Relaxed structures: P4/mmm FePt(101) on P21/c La2SiO5(010)

5 cells of FePt(101) on 1 of La2SiO5(010), with [12-1] along [001]; the film is strained by +0.9% and −2.6% in the plane and +1.0% along its normal. The learned potential PET-MAD placed the film on the substrate, for up to three pairs of terminations. DFT then relaxed up to 6 Å on each side of the interface, with the rest of the substrate held and the rest of the film rigid, and the same atoms of each slab alone.

The strained slab of P4/mmm FePt(101) alone (30 Fe and 30 Pt atoms), relaxed in r2SCAN+rVV10:
60
Lattice="7.0117 0 0 -2.962 8.7938 0 0 0 25.6" pbc="T T F"
Fe 2.65 0.881 7.238
Fe 0.656 2.64 7.238
Fe -1.339 4.398 7.238
Fe 3.678 6.157 7.238
Fe 1.683 7.916 7.238
Pt 5.141 1.733 7.375
Pt 3.146 3.491 7.375
Pt 1.152 5.25 7.375
Pt -0.843 7.009 7.375
Pt -2.838 8.768 7.375
Pt 1.366 1.431 9.447
Pt -0.629 3.19 9.447
Pt 4.388 4.948 9.447
Pt 2.394 6.707 9.447
Pt 0.399 8.466 9.447
Fe 5.879 0.553 9.579
Fe 3.884 2.312 9.579
Fe 1.889 4.071 9.579
Fe -0.105 5.83 9.579
Fe -2.1 7.588 9.579
Pt 4.342 0.817 11.717
Fe -0.149 1.715 11.705
Pt 2.347 2.576 11.717
Fe 4.868 3.474 11.705
Pt 0.352 4.335 11.717
Fe 2.873 5.232 11.705
Pt -1.643 6.094 11.717
Fe 0.878 6.991 11.705
Pt 3.374 7.852 11.717
Fe -1.117 8.75 11.705
Pt 0.328 0.233 13.909
Fe 2.836 1.112 13.909
Pt 5.345 1.992 13.909
Fe 0.842 2.871 13.909
Pt 3.35 3.75 13.909
Fe -1.153 4.63 13.909
Pt 1.355 5.509 13.909
Fe 3.864 6.388 13.909
Pt -0.639 7.268 13.909
Fe 1.869 8.147 13.909
Fe 5.892 0.588 16.128
Pt 1.389 1.467 16.128
Fe 3.897 2.346 16.128
Pt -0.606 3.226 16.128
Fe 1.902 4.105 16.128
Pt 4.411 4.985 16.128
Fe -0.093 5.864 16.128
Pt 2.416 6.743 16.128
Fe -2.087 7.623 16.128
Pt 0.421 8.502 16.128
Fe 1.935 0.063 18.346
Pt 4.444 0.943 18.346
Fe -0.06 1.822 18.346
Pt 2.449 2.701 18.346
Fe 4.958 3.581 18.346
Pt 0.454 4.46 18.346
Fe 2.963 5.34 18.346
Pt -1.54 6.219 18.346
Fe 0.968 7.098 18.346
Pt 3.477 7.978 18.346
